Relaxed crystal structures

Sc7Ir2Te2 (Imm2), relaxed in r2SCAN:
{"group": "Imm2", "cell": {"a": 3.781, "b": 14.469, "c": 8.878}, "sites": [["Sc", "2a", 0, 0, 0], ["Sc", "4d", 0, 0.1334, 0.4156], ["Sc", "4d", 0, 0.3123, 0.6353], ["Sc", "4d", 0, 0.3553, 0.2708], ["Ir", "4d", 0, 0.2342, 0.938], ["Te", "2a", 0, 0, 0.6625], ["Te", "2b", 0, 0.5, 0.7623]]}

Sc2IrIn (P4/mmm), relaxed in r2SCAN:
{"group": "P4/mmm", "cell": {"a": 3.142, "c": 7.928}, "sites": [["Sc", "2g", 0, 0, 0.2107], ["Ir", "1c", 0.5, 0.5, 0], ["In", "1d", 0.5, 0.5, 0.5]]}

Sc2IrGa (Fm-3m), relaxed in r2SCAN:
{"group": "Fm-3m", "cell": {"a": 6.548}, "sites": [["Sc", "8c", 0.25, 0.25, 0.25], ["Ir", "4a", 0, 0, 0], ["Ga", "4b", 0.5, 0.5, 0.5]]}
